Relaxed point defects in Cu2GaAlS4 (I-4)

Each is one defect in a periodic cell, named by the atoms that it adds and removes. Nearby atoms may have rearranged, and its site needn't be the most stable one. Unless it was free, the lattice is the bulk crystal's, which may come from another functional.

One interstitial Na atom (Al6Cu12Ga6NaS24, charge +1), loosely relaxed in HSE06:
49
Lattice="2.6538 -7.9615 -5.2451 2.6538 7.9615 -5.2451 7.9615 -2.6538 5.2451" pbc="T T T"
Cu 5.351 -2.61 -7.871
Cu 5.282 2.641 -7.89
Al 7.91 0.018 -7.848
S 6.645 -1.276 -6.533
S 3.964 1.316 -6.549
S 4.089 -3.904 -6.438
Ga 5.181 5.207 -5.313
Cu 2.643 -2.646 -5.178
Cu 7.939 -2.622 -5.194
Ga 5.298 0.023 -5.239
Cu 7.948 2.654 -5.24
Ga 5.339 -5.285 -5.15
S 4.005 -6.642 -3.931
S 6.638 -3.973 -3.864
S 11.956 -3.927 -3.922
S 4.022 -1.324 -3.909
S 9.337 -1.327 -3.92
S 6.599 1.34 -3.911
S 3.969 3.932 -3.909
Cu 7.969 -5.324 -2.58
Al 5.269 -2.7 -2.641
Al 10.661 -2.62 -2.641
Cu 2.65 -0.025 -2.604
Cu 7.976 0.012 -2.628
Al 10.575 2.644 -2.634
Al 5.319 2.661 -2.635
Cu 7.82 5.112 -2.561
S 9.318 -9.21 -1.354
S 9.377 -3.973 -1.357
S 6.625 -1.408 -1.381
S 3.908 1.459 -1.373
S 6.605 -6.671 -1.331
S 3.962 -3.982 -1.333
S 1.271 -1.365 -1.349
S 9.292 1.353 -1.317
S 6.557 3.895 -1.22
Cu 4.607 -0.486 -0.649
Ga 8.064 -2.738 -0.071
Ga 7.946 -7.956 -0.017
Cu 10.571 -0.036 0.028
Ga 8.023 2.668 0.034
Na 6.323 -1.058 1.204
S 9.217 -6.622 1.321
S 6.665 -3.964 1.295
S 3.777 -1.414 1.319
S 9.197 -1.309 1.36
S 6.818 1.418 1.46
Al 8.122 0.148 2.79
Cu 7.957 -2.621 5.215

One interstitial Na atom (Al6Cu12Ga6NaS24, atomic moments summing to 0.7 μB), relaxed in HSE06:
49
Lattice="2.6538 -7.9615 -5.2451 2.6538 7.9615 -5.2451 7.9615 -2.6538 5.2451" pbc="T T T"
Cu 5.361 -0.004 -10.439
Cu 5.402 -2.367 -7.692
S 3.97 -4.042 -6.583
S 4.073 1.309 -6.543
S 6.828 -1.244 -6.43
Cu 2.683 -2.644 -5.262
Ga 5.322 -5.292 -5.236
Cu 8.064 -2.737 -5.164
Ga 5.365 0.001 -5.235
Ga 10.607 0.001 -5.189
Cu 2.79 2.528 -5.225
S 4.074 -6.635 -3.908
S 6.613 -3.975 -3.903
S 4.049 -1.333 -3.935
S 9.342 -1.343 -3.875
S 6.572 1.413 -3.923
S 3.951 4.089 -3.932
S 11.974 -3.831 -3.835
Cu 2.685 0.007 -2.656
Cu 7.924 -0.003 -2.657
Al 5.223 2.757 -2.684
Al 5.368 -7.929 -2.603
Cu 2.708 -5.297 -2.633
Al 5.304 -2.668 -2.629
Al 10.703 -2.62 -2.595
Cu 7.967 5.27 -2.641
Cu 7.984 -5.241 -2.548
S 1.327 -1.324 -1.351
S 9.45 1.243 -1.428
S 3.977 1.401 -1.354
S 6.598 3.928 -1.371
S 6.661 -6.644 -1.285
S 3.991 -3.922 -1.306
S 9.35 -3.893 -1.299
S 6.619 -1.398 -1.317
S 9.233 -9.359 -1.215
Ga 7.158 1.725 -0.847
Cu 5.316 -5.29 0.004
Ga 7.987 -2.657 0.007
Ga 2.651 -2.597 -0.027
Cu 5.301 0.032 -0.006
Na 9.206 1.686 1.112
S 9.312 -6.622 1.301
S 6.701 -3.996 1.321
S 3.957 -1.317 1.325
S 9.219 -1.279 1.36
S 6.619 1.261 1.481
Al 8.015 -5.309 2.592
Al 7.845 -0.122 2.77

One interstitial Na atom (Al6Cu12Ga6NaS24, charge -1), relaxed in HSE06:
49
Lattice="2.6538 -7.9615 -5.2451 2.6538 7.9615 -5.2451 7.9615 -2.6538 5.2451" pbc="T T T"
Cu 5.325 -2.582 -7.856
S 3.955 1.339 -6.57
S 6.642 -1.226 -6.537
S 4.019 -3.841 -6.436
Cu 2.671 -7.892 -5.261
Ga 5.332 -5.215 -5.218
Cu 7.928 -2.578 -5.197
Ga 5.243 0.041 -5.227
Cu 7.9 2.664 -5.246
Cu 2.595 -2.623 -5.127
Cu 2.68 2.64 -5.131
S 11.949 -3.922 -3.96
S 4.041 -6.593 -3.921
S 6.601 -3.906 -3.89
S 3.977 -1.303 -3.923
S 9.349 -1.299 -3.915
S 6.542 1.382 -3.936
S 4.039 4.033 -3.878
Cu 8.056 -5.361 -2.701
Cu 8.021 0.103 -2.66
Al 5.294 -7.918 -2.603
Cu 2.653 -5.289 -2.619
Al 10.645 -2.642 -2.631
Al 5.3 -2.542 -2.574
Cu 2.662 -0.001 -2.586
Al 5.296 2.681 -2.599
Al 10.574 2.655 -2.513
Cu 7.837 5.304 -2.36
S 6.492 -1.067 -1.468
S 9.471 -4.009 -1.397
S 9.351 -9.145 -1.32
S 6.635 -6.653 -1.325
S 3.932 -3.882 -1.33
S 1.323 -1.335 -1.285
S 3.934 1.446 -1.314
S 9.342 1.303 -1.23
S 6.542 3.905 -1.181
Ga 7.152 -3.685 -0.909
Ga 7.973 -7.924 0.018
Ga 2.649 -2.614 0.023
Cu 5.193 0.173 -0.004
Ga 8.011 2.638 0.024
Na 6.857 -1.643 1.016
S 6.772 1.261 1.346
S 9.207 -6.59 1.38
S 3.953 -1.284 1.378
S 9.324 -1.254 1.459
S 6.483 -4.117 1.608
Al 8.202 0.109 2.727
